Relaxed structures: Cc Cu2SiSe3(010) on P-4m2 AlInP2(112) [zincblende (110)]

2 cells of Cu2SiSe3(010) on 2 of AlInP2(112), with [101] along [11-1]; the film is strained by +4.7% and +3.1% in the plane and −2.8% along its normal. The learned potential PET-MAD placed the film on the substrate, for up to three pairs of terminations. DFT then relaxed up to 6 Å on each side of the interface, with the rest of the substrate held and the rest of the film rigid, and the same atoms of each slab alone.

The interface (18 Al, 32 Cu, 18 In, 36 P, 48 Se and 16 Si atoms), relaxed in r2SCAN+rVV10:
168
Lattice="0 8.0216 0 -11.3126 0 0 0 0 53.76" pbc="T T F"
P -7.132 5.844 7.278
P -1.476 5.844 7.278
P -7.332 2.04 7.44
P -1.676 2.04 7.44
Al -6.079 3.911 8.003
Al -0.423 3.911 8.003
In -6.048 7.989 7.957
In -0.392 7.989 7.957
Al -8.498 1.945 9.501
Al -2.841 1.945 9.501
P -9.918 3.85 9.479
P -4.262 3.85 9.479
In -8.487 5.938 9.453
In -2.831 5.938 9.453
P -9.89 0.022 9.671
P -4.234 0.022 9.671
P -7.088 1.855 11.454
P -1.431 1.855 11.454
In -5.681 3.963 11.597
In -0.025 3.963 11.597
P -7.113 6.053 11.624
P -1.456 6.053 11.624
Al -5.671 7.956 11.588
Al -0.015 7.956 11.588
P -9.899 7.875 13.478
P -4.242 7.875 13.478
In -8.485 1.949 13.568
In -2.828 1.949 13.568
Al -8.485 5.96 13.568
Al -2.828 5.96 13.568
P -9.899 4.045 13.658
P -4.242 4.045 13.658
P -7.07 5.881 15.484
P -1.414 5.881 15.484
Al -5.656 3.966 15.574
Al 0 3.966 15.574
In -5.656 7.977 15.574
In 0 7.977 15.574
P -7.07 2.051 15.664
P -1.414 2.051 15.664
P -9.899 3.887 17.489
P -4.242 3.887 17.489
Al -8.485 1.972 17.579
Al -2.828 1.972 17.579
In -8.485 5.983 17.579
In -2.828 5.983 17.579
P -9.899 0.057 17.669
P -4.242 0.057 17.669
P -7.077 1.888 19.51
P -1.423 1.875 19.489
In -5.658 3.986 19.584
In -0.011 3.964 19.577
Al -5.653 7.995 19.577
Al 0 7.993 19.58
P -7.064 6.083 19.668
P -1.413 6.073 19.692
P -9.901 7.877 21.495
P -4.238 7.932 21.486
In -8.511 1.973 21.599
In -2.783 1.988 21.627
Al -8.449 5.987 21.605
Al -2.856 6.001 21.59
P -9.893 4.095 21.66
P -4.237 4.071 21.677
In -5.726 7.861 23.526
In -0.047 0.044 23.552
Al 0 3.933 23.55
Al -5.687 4.12 23.554
P -7.218 5.874 23.602
P -1.465 5.901 23.591
P -7.002 2.074 23.688
P -1.417 2.107 23.716
Si -8.402 2.021 25.478
Cu -2.769 2.052 25.48
Se -9.834 3.916 25.534
Se -4.206 4.091 25.542
Cu -8.409 5.94 25.479
Si -2.774 5.983 25.45
Se -9.699 0.059 25.624
Se -4.064 7.933 25.58
Se -7.05 2.005 27.317
Se -1.391 5.99 27.269
Cu -5.694 0.003 27.41
Cu -0.067 0.018 27.425
Cu -0.053 3.997 27.422
Se -1.432 2.017 27.482
Cu -5.726 4.026 27.455
Se -7.071 6.031 27.478
Cu -2.757 6.104 29.248
Se -4.176 0.049 29.295
Si -2.797 1.87 29.294
Cu -8.447 2.069 29.273
Se -4.131 3.951 29.32
Se -9.832 4.061 29.289
Si -8.447 5.88 29.286
Se -9.803 7.957 29.318
Cu -5.609 0.083 31.203
Se -1.311 1.946 31.157
Se -7.007 2.072 31.207
Si -5.621 3.886 31.198
Cu -11.265 4.093 31.203
Se -6.967 5.957 31.157
Se -1.35 6.083 31.207
Si -11.277 7.897 31.198
Se -9.892 0.017 33.001
Cu -2.866 2.033 33.045
Se -4.236 4.028 33.001
Cu -8.522 6.044 33.045
Cu -8.52 2.033 33.111
Cu -2.864 6.043 33.111
Se -4.237 0.016 33.16
Se -9.893 4.026 33.16
Se -1.352 2.071 34.95
Se -7.009 6.082 34.95
Cu -11.27 0.081 34.955
Se -6.966 1.945 35.004
Si -11.278 3.886 34.965
Cu -5.614 4.092 34.955
Se -1.31 5.956 35.004
Si -5.622 7.897 34.965
Se -9.796 3.952 36.836
Se -4.139 7.963 36.836
Se -9.835 0.066 36.886
Si -8.449 1.881 36.877
Cu -2.781 2.088 36.881
Se -4.179 4.077 36.886
Si -2.792 5.892 36.877
Cu -8.437 6.099 36.881
Cu -5.694 0.028 38.724
Se -7.064 2.022 38.68
Cu -0.038 4.038 38.724
Se -1.408 6.033 38.68
Cu -0.036 0.027 38.79
Se -1.409 2.021 38.839
Cu -5.692 4.038 38.79
Se -7.065 6.032 38.839
Se -4.181 0.066 40.629
Si -2.793 1.881 40.644
Cu -8.442 2.087 40.634
Se -9.837 4.077 40.629
Si -8.45 5.891 40.644
Cu -2.786 6.098 40.634
Se -4.138 3.95 40.682
Se -9.795 7.961 40.682
Se -1.3 1.938 42.502
Se -6.986 2.078 42.527
Se -6.957 5.949 42.502
Se -1.33 6.089 42.527
Si -5.595 3.891 42.567
Si -11.251 7.902 42.567
Cu -5.569 0.115 42.657
Cu -11.225 4.126 42.657
Se -9.869 0.019 44.351
Cu -2.833 2.016 44.423
Se -4.213 4.03 44.351
Cu -8.49 6.027 44.423
Cu -8.382 1.987 44.51
Cu -2.725 5.998 44.51
Se -9.795 3.975 44.582
Se -4.139 7.986 44.582
Cu -6.18 3.932 45.686
Si -0.411 3.986 45.72
Cu -0.524 7.943 45.686
Si -6.067 7.996 45.72
Se -1.394 2.092 46.378
Se -7.051 6.103 46.378
Se -7.018 1.836 46.502
Se -1.361 5.847 46.502

The strained slab of Cc Cu2SiSe3(010) alone (32 Cu, 48 Se and 16 Si atoms), relaxed in r2SCAN+rVV10:
96
Lattice="0 8.0216 0 -11.3126 0 0 0 0 34.56" pbc="T T F"
Se -9.835 3.859 6.716
Se -4.179 7.869 6.718
Se -9.866 0.091 6.815
Se -4.21 4.102 6.816
Si -8.903 1.989 7.541
Cu -3.335 1.954 7.482
Cu -8.991 5.965 7.481
Si -3.246 5.999 7.542
Se -6.937 1.968 8.629
Se -1.279 5.976 8.628
Cu -11.223 3.965 8.684
Cu -5.569 7.978 8.684
Cu -0.005 0.024 8.752
Se -1.383 2.014 8.848
Cu -5.661 4.036 8.752
Se -7.04 6.026 8.848
Cu -8.395 2.097 10.529
Cu -2.737 6.111 10.527
Si -2.758 1.868 10.644
Si -8.415 5.879 10.644
Se -4.154 0.055 10.667
Se -4.119 3.929 10.695
Se -9.809 4.066 10.667
Se -9.776 7.94 10.695
Se -1.304 1.943 12.519
Se -6.96 5.954 12.519
Cu -5.602 0.079 12.564
Se -6.999 2.068 12.569
Si -5.613 3.883 12.56
Cu -11.258 4.09 12.564
Se -1.343 6.079 12.569
Si -11.27 7.894 12.56
Se -9.885 0.014 14.363
Cu -2.859 2.03 14.406
Se -4.229 4.024 14.363
Cu -8.515 6.04 14.406
Se -4.23 0.012 14.522
Cu -8.513 2.029 14.473
Se -9.886 4.023 14.522
Cu -2.857 6.04 14.473
Cu -11.263 0.078 16.317
Se -1.345 2.068 16.311
Si -11.271 3.883 16.327
Cu -5.607 4.089 16.317
Se -7.001 6.079 16.311
Si -5.614 7.893 16.327
Se -6.959 1.941 16.365
Se -1.303 5.952 16.365
Se -9.828 0.063 18.248
Si -8.441 1.877 18.239
Cu -2.774 2.085 18.243
Se -9.788 3.948 18.198
Se -4.171 4.074 18.248
Si -2.785 5.888 18.239
Cu -8.43 6.095 18.243
Se -4.132 7.959 18.198
Se -7.057 2.019 20.042
Se -1.401 6.03 20.042
Cu -5.687 0.024 20.085
Cu -0.03 4.035 20.085
Cu -0.029 0.024 20.152
Se -1.402 2.018 20.201
Cu -5.685 4.035 20.152
Se -7.058 6.028 20.201
Se -4.173 0.062 21.99
Si -2.786 1.877 22.006
Cu -8.435 2.083 21.996
Se -4.131 3.947 22.044
Se -9.829 4.073 21.99
Si -8.442 5.888 22.006
Cu -2.779 6.094 21.996
Se -9.787 7.958 22.044
Se -1.293 1.935 23.864
Se -6.979 2.075 23.888
Si -5.588 3.888 23.929
Se -6.949 5.945 23.864
Se -1.323 6.085 23.888
Si -11.244 7.899 23.929
Cu -5.561 0.111 24.019
Cu -11.218 4.122 24.019
Se -9.862 0.015 25.712
Se -4.205 4.026 25.712
Cu -2.826 2.013 25.785
Cu -8.482 6.024 25.785
Cu -8.374 1.984 25.872
Se -9.788 3.972 25.943
Cu -2.718 5.995 25.872
Se -4.132 7.983 25.943
Cu -6.173 3.929 27.048
Cu -0.517 7.94 27.048
Si -0.404 3.982 27.082
Si -6.06 7.993 27.082
Se -1.387 2.089 27.74
Se -7.043 6.1 27.74
Se -7.01 1.833 27.864
Se -1.354 5.843 27.864
